Relaxed structures from a DFT study of interstitial C at the Σ7 (321)[-111] symmetric tilt grain boundary in CsCl-type RuAl

They can include metastable forms and reference structures, such as a clean host or a free molecule. Learned potentials proposed many of the starting structures, and made any amorphous part.

A periodic cell (Al90CRu90), relaxed in r2SCAN with the first 24 atoms held:
181
Lattice="8.6113 -6.4441 0 6.889 6.4441 0 0 0 24.3946" pbc="T T T"
Ru 3.424 -1.049 1.202
Ru 8.591 -1.049 1.202
Ru 13.757 -1.049 1.202
Al 6.037 -1.088 1.291
Al 11.203 -1.088 1.291
Al 7.759 5.356 1.291
Al 5.936 -0.895 22.916
Al 11.103 -0.895 22.916
Al 7.659 5.549 22.916
Ru 3.324 -0.909 22.984
Ru 8.491 -0.909 22.984
Ru 13.658 -0.909 22.984
Al 4.276 -3.051 24.081
Al 9.443 -3.051 24.081
Al 5.999 3.393 24.081
Ru 6.864 -3.088 24.207
Ru 12.03 -3.088 24.207
Ru 8.586 3.356 24.207
Al 7.646 -5.486 24.324
Al 4.201 0.958 24.324
Al 9.368 0.958 24.324
Ru 1.652 1.001 24.379
Ru 6.818 1.001 24.379
Ru 11.985 1.001 24.379
Ru 8.749 -5.127 2.068
Ru 5.307 1.316 2.072
Ru 10.473 1.319 2.071
Al 2.756 1.314 2.177
Al 7.924 1.314 2.178
Al 13.09 1.315 2.176
Ru 5.089 -2.876 2.701
Ru 10.256 -2.874 2.699
Ru 6.812 3.567 2.703
Al 7.677 -2.845 2.753
Al 4.233 3.599 2.754
Al 9.399 3.599 2.754
Ru 1.73 -0.539 3.611
Al 4.324 -0.541 3.625
Ru 6.897 -0.537 3.616
Al 9.492 -0.537 3.626
Ru 12.063 -0.537 3.613
Al 14.656 -0.539 3.62
Ru 6.945 -4.651 4.449
Al 9.535 -4.663 4.466
Ru 3.504 1.789 4.451
Al 6.096 1.78 4.478
Ru 8.672 1.792 4.455
Al 11.261 1.778 4.477
Al 11.174 -2.377 5.146
Ru 3.44 -2.375 5.169
Al 6.005 -2.381 5.152
Ru 8.607 -2.37 5.166
Ru 5.163 4.072 5.165
Al 7.731 4.066 5.155
Al 2.598 -0.074 5.989
Ru 5.187 -0.067 5.998
Al 7.772 -0.064 6.002
Ru 10.356 -0.066 6.002
Al 12.938 -0.062 5.996
Ru 6.905 6.378 5.985
Al 7.807 -4.198 6.842
Ru 10.378 -4.199 6.815
Al 4.369 2.248 6.842
Ru 6.939 2.244 6.839
Ru 12.098 2.241 6.838
Al 9.534 2.244 6.855
Ru 12.065 -1.908 7.549
Al 6.032 4.547 7.541
Al 4.308 -1.907 7.55
Ru 6.898 -1.918 7.552
Al 9.475 -1.904 7.551
Ru 8.622 4.522 7.564
Al 0.865 0.378 8.332
Ru 3.46 0.395 8.362
Al 6.057 0.38 8.369
Ru 8.641 0.398 8.39
Al 11.208 0.378 8.392
Ru 13.797 0.404 8.383
Al 6.151 -3.72 9.223
Al 11.312 -3.708 9.172
Al 7.866 2.732 9.244
Ru 8.703 -3.715 9.257
Ru 5.27 2.746 9.252
Ru 10.44 2.72 9.281
Al 2.525 -1.476 9.898
Al 7.683 -1.465 9.887
Al 12.842 -1.44 9.875
Ru 5.141 -1.509 9.96
Ru 10.292 -1.497 9.973
Ru 6.851 4.983 9.951
Al 4.486 0.874 10.569
Al 7.769 -5.511 10.717
Al 9.538 0.925 10.71
Ru 1.733 0.967 10.706
Ru 6.994 0.951 10.784
Ru 12.123 0.989 10.794
Ru 3.423 3.098 11.946
Al 9.417 -3.342 11.957
Al 6.056 3.088 11.955
Al 11.19 3.167 12.014
Ru 6.862 -3.324 12.06
Ru 13.741 -0.973 12.145
Al 6.043 -0.913 12.13
Al 11.199 -0.875 12.133
Ru 3.393 -0.825 12.132
C 3.123 1.142 12.093
Ru 8.62 3.098 12.066
Al 7.739 5.506 12.123
Ru 8.603 -0.946 12.152
Ru 6.961 1.049 13.414
Ru 12.096 1.066 13.413
Al 7.746 -5.398 13.488
Al 9.508 1.039 13.501
Ru 1.716 1.068 13.474
Al 4.462 0.982 13.634
Ru 5.084 -1.41 14.298
Ru 10.217 -1.372 14.294
Ru 6.79 5.104 14.297
Al 2.465 -1.349 14.356
Al 7.608 -1.338 14.376
Al 12.771 -1.31 14.382
Ru 8.689 -3.584 14.934
Ru 10.42 2.849 14.922
Ru 5.249 2.882 14.936
Al 6.129 -3.624 14.999
Al 7.839 2.835 14.977
Al 11.282 -3.608 15.059
Al 6.024 0.513 15.85
Ru 8.61 0.523 15.831
Al 11.18 0.519 15.837
Ru 13.772 0.53 15.836
Al 0.84 0.519 15.88
Ru 3.433 0.524 15.852
Al 4.257 -1.779 16.696
Ru 6.849 -1.792 16.681
Al 9.423 -1.783 16.7
Ru 12.016 -1.779 16.678
Al 5.983 4.672 16.7
Ru 8.573 4.652 16.661
Al 7.767 -4.066 17.378
Ru 10.332 -4.073 17.416
Al 4.326 2.383 17.378
Ru 6.89 2.372 17.385
Al 9.488 2.378 17.372
Ru 12.053 2.372 17.39
Ru 8.585 -6.369 18.235
Al 2.558 0.065 18.229
Ru 5.144 0.074 18.226
Al 7.73 0.077 18.221
Ru 10.311 0.075 18.223
Al 12.896 0.078 18.223
Ru 3.393 -2.235 19.06
Al 5.962 -2.236 19.062
Ru 8.56 -2.23 19.064
Al 11.132 -2.232 19.064
Ru 5.116 4.213 19.062
Al 7.688 4.208 19.052
Ru 6.878 -4.51 19.783
Al 9.465 -4.523 19.784
Ru 3.436 1.931 19.78
Al 6.026 1.922 19.771
Ru 8.602 1.933 19.778
Al 11.19 1.92 19.773
Ru 1.681 -0.385 20.602
Al 4.273 -0.367 20.604
Ru 6.849 -0.383 20.6
Al 9.441 -0.364 20.604
Ru 12.015 -0.382 20.602
Al 14.605 -0.365 20.608
Ru 5.059 -2.696 21.478
Al 7.628 -2.708 21.46
Ru 10.227 -2.695 21.479
Al 4.184 3.736 21.459
Ru 6.782 3.749 21.475
Al 9.35 3.736 21.459
Al 2.629 1.488 22.1
Al 7.796 1.489 22.1
Al 12.962 1.489 22.102
Ru 8.637 -4.945 22.184
Ru 5.194 1.499 22.181
Ru 10.36 1.5 22.181

A periodic cell (Al90CRu90), relaxed in r2SCAN with the first 24 atoms held:
181
Lattice="8.6113 -6.4441 0 6.889 6.4441 0 0 0 24.3946" pbc="T T T"
Ru 3.424 -1.049 1.202
Ru 8.591 -1.049 1.202
Ru 13.757 -1.049 1.202
Al 6.037 -1.088 1.291
Al 11.203 -1.088 1.291
Al 7.759 5.356 1.291
Al 5.936 -0.895 22.916
Al 11.103 -0.895 22.916
Al 7.659 5.549 22.916
Ru 3.324 -0.909 22.984
Ru 8.491 -0.909 22.984
Ru 13.658 -0.909 22.984
Al 4.276 -3.051 24.081
Al 9.443 -3.051 24.081
Al 5.999 3.393 24.081
Ru 6.864 -3.088 24.207
Ru 12.03 -3.088 24.207
Ru 8.586 3.356 24.207
Al 7.646 -5.486 24.324
Al 4.201 0.958 24.324
Al 9.368 0.958 24.324
Ru 1.652 1.001 24.379
Ru 6.818 1.001 24.379
Ru 11.985 1.001 24.379
Ru 8.756 -5.129 2.064
Ru 5.318 1.314 2.071
Ru 10.481 1.317 2.071
Al 2.765 1.313 2.174
Al 7.934 1.312 2.18
Al 13.098 1.316 2.174
Ru 5.1 -2.878 2.704
Ru 10.268 -2.876 2.696
Ru 6.821 3.564 2.702
Al 7.689 -2.845 2.756
Al 4.245 3.598 2.756
Al 9.41 3.596 2.755
Ru 1.745 -0.544 3.61
Al 4.339 -0.544 3.627
Ru 6.912 -0.539 3.618
Al 9.507 -0.54 3.629
Ru 12.078 -0.537 3.61
Al 14.674 -0.539 3.624
Ru 6.962 -4.653 4.445
Al 9.547 -4.67 4.45
Ru 3.517 1.783 4.442
Al 6.11 1.775 4.481
Ru 8.685 1.786 4.457
Al 11.275 1.773 4.479
Al 11.199 -2.381 5.144
Ru 3.46 -2.382 5.168
Al 6.031 -2.383 5.16
Ru 8.631 -2.374 5.17
Ru 5.191 4.072 5.163
Al 7.752 4.06 5.157
Al 2.633 -0.079 5.993
Ru 5.217 -0.079 6.001
Al 7.799 -0.075 6.016
Ru 10.38 -0.075 6.008
Al 12.971 -0.057 5.988
Ru 6.941 6.377 5.996
Al 7.83 -4.2 6.83
Ru 10.389 -4.217 6.792
Al 4.406 2.236 6.811
Ru 6.964 2.234 6.843
Ru 12.125 2.239 6.836
Al 9.553 2.23 6.856
Al 4.342 -1.925 7.544
Ru 12.112 -1.892 7.537
Al 6.07 4.547 7.545
Ru 6.937 -1.936 7.578
Al 9.51 -1.92 7.554
Ru 8.652 4.522 7.561
Al 0.912 0.38 8.378
Ru 3.51 0.365 8.378
Al 6.085 0.367 8.383
Ru 8.686 0.37 8.419
Al 11.256 0.391 8.384
Ru 13.847 0.421 8.383
Al 11.458 -3.771 8.986
Al 7.908 2.721 9.234
Al 6.153 -3.722 9.253
Ru 8.721 -3.722 9.324
Ru 5.325 2.724 9.26
Ru 10.459 2.715 9.269
Al 2.549 -1.481 9.892
Al 7.696 -1.457 9.9
Al 12.927 -1.435 9.857
Ru 10.39 -1.586 10.008
Ru 5.143 -1.49 9.959
Ru 6.898 4.97 9.961
C 10.292 -3.467 10.648
Al 7.796 -5.552 10.731
Al 4.401 0.913 10.689
Al 9.554 0.95 10.722
Ru 1.837 1.027 10.77
Ru 6.969 0.981 10.791
Ru 12.144 0.95 10.792
Al 6.01 3.112 11.986
Ru 8.603 3.113 12.048
Al 11.188 3.113 11.969
Ru 6.857 -3.351 12.083
Ru 11.882 -3.271 12.052
Ru 3.42 -0.924 12.144
Al 6.039 -0.919 12.125
Ru 8.568 -0.873 12.128
Al 7.753 5.515 12.137
Ru 13.726 -0.977 12.164
Al 11.173 -0.829 12.174
Al 9.36 -3.234 12.62
Ru 6.895 1.063 13.405
Ru 12.073 1.077 13.439
Al 7.739 -5.416 13.522
Ru 1.729 0.998 13.452
Al 4.285 1.065 13.487
Al 9.466 1.055 13.505
Ru 5.038 -1.337 14.29
Ru 10.223 -1.336 14.32
Ru 6.759 5.097 14.303
Al 2.423 -1.336 14.372
Al 7.609 -1.336 14.356
Al 12.752 -1.296 14.4
Ru 5.199 2.875 14.896
Ru 10.382 2.866 14.921
Al 6.063 -3.592 15.002
Ru 8.608 -3.607 15.015
Al 11.217 -3.61 14.99
Al 7.799 2.84 14.975
Al 0.823 0.52 15.847
Ru 3.416 0.539 15.834
Al 5.983 0.537 15.827
Ru 8.572 0.539 15.827
Al 11.153 0.539 15.854
Ru 13.743 0.541 15.854
Al 4.227 -1.771 16.687
Ru 6.815 -1.774 16.664
Al 9.391 -1.77 16.695
Ru 11.982 -1.79 16.681
Al 5.947 4.67 16.692
Ru 8.541 4.657 16.669
Al 7.728 -4.057 17.417
Ru 10.31 -4.066 17.402
Al 4.301 2.385 17.368
Ru 6.863 2.38 17.382
Al 9.463 2.384 17.371
Ru 12.025 2.381 17.399
Ru 8.568 -6.369 18.227
Al 2.542 0.076 18.218
Ru 5.123 0.081 18.219
Al 7.707 0.082 18.216
Ru 10.287 0.08 18.225
Al 12.872 0.077 18.228
Ru 3.376 -2.227 19.057
Al 5.948 -2.23 19.057
Ru 8.543 -2.222 19.063
Al 11.113 -2.229 19.067
Ru 5.099 4.214 19.061
Al 7.669 4.211 19.056
Ru 6.858 -4.51 19.791
Al 9.45 -4.519 19.777
Ru 3.421 1.935 19.778
Al 6.011 1.924 19.77
Ru 8.584 1.937 19.777
Al 11.171 1.925 19.776
Ru 1.671 -0.38 20.599
Al 4.263 -0.363 20.601
Ru 6.837 -0.38 20.599
Al 9.43 -0.36 20.604
Ru 12.004 -0.38 20.604
Al 14.596 -0.363 20.604
Ru 5.05 -2.691 21.476
Al 7.619 -2.706 21.459
Ru 10.217 -2.694 21.478
Al 4.174 3.738 21.459
Al 9.341 3.738 21.457
Ru 6.773 3.751 21.476
Al 2.623 1.489 22.1
Al 7.788 1.49 22.1
Al 12.953 1.492 22.108
Ru 8.631 -4.944 22.182
Ru 5.187 1.501 22.18
Ru 10.351 1.501 22.181

A periodic cell (Al90CRu90), relaxed in r2SCAN with the first 24 atoms held:
181
Lattice="8.6113 -6.4441 0 6.889 6.4441 0 0 0 24.3946" pbc="T T T"
Ru 3.424 -1.049 1.202
Ru 8.591 -1.049 1.202
Ru 13.757 -1.049 1.202
Al 6.037 -1.088 1.291
Al 11.203 -1.088 1.291
Al 7.759 5.356 1.291
Al 5.936 -0.895 22.916
Al 11.103 -0.895 22.916
Al 7.659 5.549 22.916
Ru 3.324 -0.909 22.984
Ru 8.491 -0.909 22.984
Ru 13.658 -0.909 22.984
Al 4.276 -3.051 24.081
Al 9.443 -3.051 24.081
Al 5.999 3.393 24.081
Ru 6.864 -3.088 24.207
Ru 12.03 -3.088 24.207
Ru 8.586 3.356 24.207
Al 7.646 -5.486 24.324
Al 4.201 0.958 24.324
Al 9.368 0.958 24.324
Ru 1.652 1.001 24.379
Ru 6.818 1.001 24.379
Ru 11.985 1.001 24.379
Ru 8.747 -5.116 2.069
Ru 5.302 1.33 2.07
Ru 10.465 1.33 2.069
Al 2.753 1.324 2.177
Al 7.918 1.326 2.176
Al 13.084 1.326 2.169
Ru 5.076 -2.863 2.702
Ru 10.243 -2.865 2.703
Ru 6.798 3.581 2.706
Al 7.665 -2.835 2.756
Al 4.22 3.609 2.758
Al 9.387 3.609 2.759
Ru 1.719 -0.522 3.614
Al 4.314 -0.522 3.627
Ru 6.885 -0.521 3.614
Al 9.481 -0.518 3.625
Ru 12.052 -0.522 3.611
Al 14.647 -0.522 3.628
Ru 6.925 -4.638 4.443
Al 9.518 -4.649 4.474
Ru 3.487 1.807 4.456
Al 6.078 1.797 4.48
Ru 8.65 1.811 4.456
Al 11.239 1.797 4.473
Al 5.988 -2.359 5.148
Al 11.155 -2.358 5.146
Ru 3.42 -2.352 5.17
Ru 8.588 -2.349 5.163
Ru 5.144 4.088 5.167
Al 7.711 4.084 5.157
Al 2.584 -0.046 6.005
Ru 5.168 -0.042 6.003
Al 7.751 -0.04 6.003
Ru 10.333 -0.042 5.999
Al 12.916 -0.047 5.996
Ru 6.892 6.397 6.001
Al 7.773 -4.175 6.812
Ru 10.356 -4.178 6.829
Ru 6.909 2.268 6.846
Ru 12.072 2.27 6.828
Al 4.344 2.27 6.858
Al 9.507 2.272 6.854
Al 4.273 -1.874 7.547
Al 9.439 -1.873 7.537
Al 5.996 4.566 7.546
Ru 6.861 -1.884 7.552
Ru 12.031 -1.898 7.55
Ru 8.59 4.551 7.562
Al 0.854 0.408 8.389
Ru 3.443 0.434 8.392
Al 6.011 0.419 8.394
Ru 8.604 0.435 8.393
Al 11.187 0.428 8.368
Ru 13.776 0.434 8.374
Al 6.1 -3.676 9.213
Ru 8.642 -3.701 9.195
Al 11.25 -3.69 9.233
Al 7.835 2.759 9.242
Ru 5.229 2.77 9.302
Ru 10.41 2.766 9.282
Al 2.471 -1.432 9.891
Al 7.642 -1.431 9.875
Ru 10.263 -1.423 9.922
Al 12.801 -1.4 9.857
Ru 6.804 4.99 9.948
Ru 5.08 -1.445 9.955
Al 7.774 -5.496 10.694
Al 4.319 0.978 10.721
Al 9.492 0.986 10.71
Ru 1.761 0.955 10.775
Ru 6.921 1.006 10.797
Ru 12.104 1.02 10.767
Al 9.346 -3.28 11.584
Ru 6.837 -3.348 12.072
Ru 13.714 -0.953 12.108
Ru 3.408 -0.898 12.136
Al 6.029 -0.911 12.115
Ru 8.561 -0.889 12.104
Al 11.164 -0.816 12.069
Al 5.994 3.123 12.082
Ru 8.581 3.119 12.084
Al 11.164 3.131 12.071
Al 7.74 5.526 12.111
Ru 11.863 -3.254 12.151
Ru 6.938 1.046 13.41
Ru 12.098 1.031 13.416
Al 7.752 -5.47 13.486
Al 4.364 1.016 13.52
Al 9.51 1.005 13.489
Ru 1.788 1.099 13.452
C 10.259 -3.388 13.568
Ru 10.359 -1.502 14.236
Ru 5.089 -1.387 14.285
Al 7.657 -1.35 14.339
Ru 6.85 5.069 14.288
Al 2.491 -1.382 14.357
Al 12.876 -1.326 14.391
Ru 8.677 -3.626 14.885
Ru 5.292 2.834 14.939
Ru 10.424 2.814 14.924
Al 6.112 -3.628 14.967
Al 7.869 2.804 14.982
Al 11.421 -3.67 15.237
Ru 3.471 0.474 15.842
Al 6.046 0.487 15.835
Ru 8.646 0.48 15.807
Al 11.213 0.503 15.841
Ru 13.804 0.534 15.841
Al 0.87 0.492 15.853
Ru 6.886 -1.821 16.642
Al 4.29 -1.819 16.687
Al 9.46 -1.81 16.672
Ru 12.063 -1.778 16.693
Ru 8.601 4.632 16.666
Al 6.019 4.657 16.692
Al 7.777 -4.08 17.401
Ru 10.337 -4.101 17.434
Al 9.505 2.349 17.368
Al 4.358 2.356 17.416
Ru 6.913 2.35 17.384
Ru 12.071 2.353 17.391
Ru 8.613 -6.384 18.23
Al 2.586 0.048 18.227
Ru 5.167 0.047 18.219
Al 7.75 0.051 18.205
Ru 10.33 0.051 18.216
Al 12.924 0.071 18.235
Al 5.988 -2.25 19.047
Ru 3.413 -2.251 19.057
Ru 8.584 -2.242 19.053
Al 11.155 -2.249 19.066
Ru 5.143 4.203 19.064
Al 7.708 4.192 19.053
Ru 6.889 -4.521 19.79
Al 9.473 -4.535 19.798
Ru 3.445 1.915 19.791
Al 6.037 1.907 19.768
Ru 8.613 1.917 19.775
Al 11.201 1.905 19.77
Ru 1.695 -0.396 20.604
Al 4.286 -0.379 20.601
Ru 6.861 -0.393 20.595
Al 9.454 -0.376 20.6
Ru 12.028 -0.391 20.605
Al 14.62 -0.374 20.606
Ru 5.069 -2.702 21.476
Al 7.64 -2.712 21.454
Ru 10.238 -2.7 21.483
Al 4.194 3.729 21.456
Ru 6.792 3.74 21.478
Al 9.36 3.728 21.456
Al 2.634 1.483 22.105
Al 7.802 1.481 22.097
Al 12.966 1.486 22.105
Ru 8.641 -4.95 22.186
Ru 5.201 1.492 22.18
Ru 10.364 1.495 22.18

A periodic cell (Al90CRu90), relaxed in r2SCAN with the first 24 atoms held:
181
Lattice="8.6113 -6.4441 0 6.889 6.4441 0 0 0 24.3946" pbc="T T T"
Ru 3.424 -1.049 1.202
Ru 8.591 -1.049 1.202
Ru 13.757 -1.049 1.202
Al 6.037 -1.088 1.291
Al 11.203 -1.088 1.291
Al 7.759 5.356 1.291
Al 5.936 -0.895 22.916
Al 11.103 -0.895 22.916
Al 7.659 5.549 22.916
Ru 3.324 -0.909 22.984
Ru 8.491 -0.909 22.984
Ru 13.658 -0.909 22.984
Al 4.276 -3.051 24.081
Al 9.443 -3.051 24.081
Al 5.999 3.393 24.081
Ru 6.864 -3.088 24.207
Ru 12.03 -3.088 24.207
Ru 8.586 3.356 24.207
Al 7.646 -5.486 24.324
Al 4.201 0.958 24.324
Al 9.368 0.958 24.324
Ru 1.652 1.001 24.379
Ru 6.818 1.001 24.379
Ru 11.985 1.001 24.379
Ru 8.745 -5.113 2.069
Ru 5.306 1.334 2.072
Ru 10.469 1.336 2.067
Al 2.753 1.325 2.171
Al 7.922 1.329 2.177
Al 13.086 1.33 2.174
Ru 5.078 -2.859 2.705
Ru 10.243 -2.862 2.701
Ru 6.798 3.581 2.709
Al 7.665 -2.831 2.758
Al 4.221 3.613 2.76
Al 9.388 3.612 2.763
Ru 1.72 -0.52 3.615
Al 4.318 -0.518 3.632
Ru 6.886 -0.514 3.613
Al 9.481 -0.512 3.624
Ru 12.053 -0.515 3.609
Al 14.648 -0.517 3.627
Ru 3.486 1.808 4.445
Ru 6.93 -4.628 4.453
Al 9.52 -4.644 4.473
Al 6.079 1.801 4.492
Ru 8.649 1.814 4.46
Al 11.242 1.802 4.478
Al 11.153 -2.355 5.134
Ru 3.424 -2.349 5.169
Al 5.991 -2.349 5.154
Ru 8.588 -2.343 5.163
Ru 5.146 4.099 5.171
Al 7.712 4.088 5.163
Al 2.587 -0.044 6.006
Ru 5.173 -0.041 6.011
Al 7.748 -0.033 6.009
Ru 10.33 -0.037 5.998
Al 12.915 -0.034 5.992
Ru 6.891 6.407 6
Ru 10.361 -4.168 6.825
Al 7.801 -4.148 6.841
Al 4.335 2.272 6.822
Ru 12.084 2.281 6.835
Ru 6.896 2.277 6.875
Al 9.51 2.279 6.859
Al 4.274 -1.873 7.549
Al 9.437 -1.876 7.538
Ru 12.027 -1.891 7.532
Al 6 4.582 7.547
Ru 6.869 -1.884 7.567
Ru 8.589 4.557 7.572
Al 0.868 0.437 8.369
Ru 3.466 0.448 8.389
Al 6.031 0.405 8.413
Ru 8.609 0.435 8.401
Al 11.169 0.444 8.358
Ru 13.797 0.467 8.362
Al 6.131 -3.686 9.242
Al 11.241 -3.681 9.213
Al 7.854 2.743 9.245
Ru 8.687 -3.674 9.295
Ru 10.428 2.758 9.291
Ru 5.181 2.798 9.353
Al 12.709 -1.246 9.761
Al 2.504 -1.426 9.887
Al 7.627 -1.406 9.897
Ru 10.224 -1.433 9.949
Ru 5.092 -1.469 9.963
Ru 6.865 4.986 9.95
Al 7.781 -5.485 10.709
Al 4.323 0.882 10.7
Al 9.479 0.979 10.725
Ru 1.768 0.974 10.777
Ru 6.922 1.012 10.842
Ru 12.084 1.01 10.793
C 5.288 3.965 10.894
Ru 3.542 3.048 12.002
Al 9.524 -3.351 12.079
Ru 6.911 -3.338 12.083
Ru 8.634 -0.954 12.136
Ru 13.751 -0.957 12.078
Al 6.076 -0.949 12.116
Al 11.224 -0.941 12.109
Ru 8.648 3.13 12.111
Al 7.793 5.549 12.127
Ru 3.449 -0.972 12.151
Al 11.239 3.095 12.165
Al 6.176 3.125 12.636
Ru 1.821 1.025 13.413
Ru 12.138 0.995 13.422
Al 7.827 -5.432 13.488
Ru 6.99 0.937 13.463
Al 4.383 1.006 13.507
Al 9.543 1.016 13.507
Ru 5.091 -1.39 14.281
Ru 10.261 -1.395 14.278
Ru 6.846 5.075 14.292
Al 2.483 -1.36 14.39
Al 7.65 -1.399 14.373
Al 12.843 -1.369 14.36
Ru 8.703 -3.628 14.93
Ru 10.421 2.822 14.943
Al 6.123 -3.647 14.969
Al 11.281 -3.643 15
Ru 5.231 2.803 14.99
Al 7.843 2.793 15
Al 0.877 0.503 15.841
Ru 3.462 0.503 15.84
Ru 8.633 0.49 15.841
Al 11.205 0.49 15.83
Ru 13.796 0.506 15.829
Al 6.035 0.48 15.851
Al 4.269 -1.802 16.687
Ru 6.857 -1.823 16.669
Al 9.438 -1.811 16.685
Ru 12.029 -1.813 16.658
Al 5.995 4.644 16.682
Ru 8.58 4.628 16.678
Al 7.779 -4.091 17.375
Ru 10.342 -4.094 17.397
Ru 6.901 2.346 17.396
Al 4.324 2.354 17.407
Al 9.501 2.353 17.381
Ru 12.066 2.351 17.386
Ru 8.602 -6.391 18.221
Ru 5.158 0.049 18.227
Al 7.742 0.049 18.22
Al 2.575 0.053 18.221
Ru 10.325 0.052 18.219
Al 12.91 0.054 18.212
Al 5.975 -2.256 19.059
Ru 8.572 -2.25 19.055
Al 11.145 -2.254 19.054
Ru 3.405 -2.249 19.059
Ru 5.129 4.2 19.057
Al 7.697 4.19 19.062
Ru 6.889 -4.528 19.778
Al 9.476 -4.539 19.775
Ru 3.442 1.915 19.788
Al 6.032 1.907 19.774
Ru 8.612 1.914 19.782
Al 11.2 1.906 19.769
Ru 1.69 -0.396 20.6
Al 4.281 -0.381 20.604
Ru 6.856 -0.396 20.6
Al 9.448 -0.381 20.6
Ru 12.024 -0.395 20.596
Al 14.615 -0.378 20.602
Ru 5.067 -2.706 21.479
Al 7.636 -2.715 21.457
Ru 10.234 -2.703 21.477
Al 4.191 3.73 21.456
Ru 6.79 3.739 21.48
Al 9.357 3.728 21.457
Al 2.63 1.482 22.103
Al 7.799 1.481 22.1
Al 12.966 1.479 22.098
Ru 8.639 -4.951 22.179
Ru 5.197 1.492 22.18
Ru 10.364 1.491 22.178
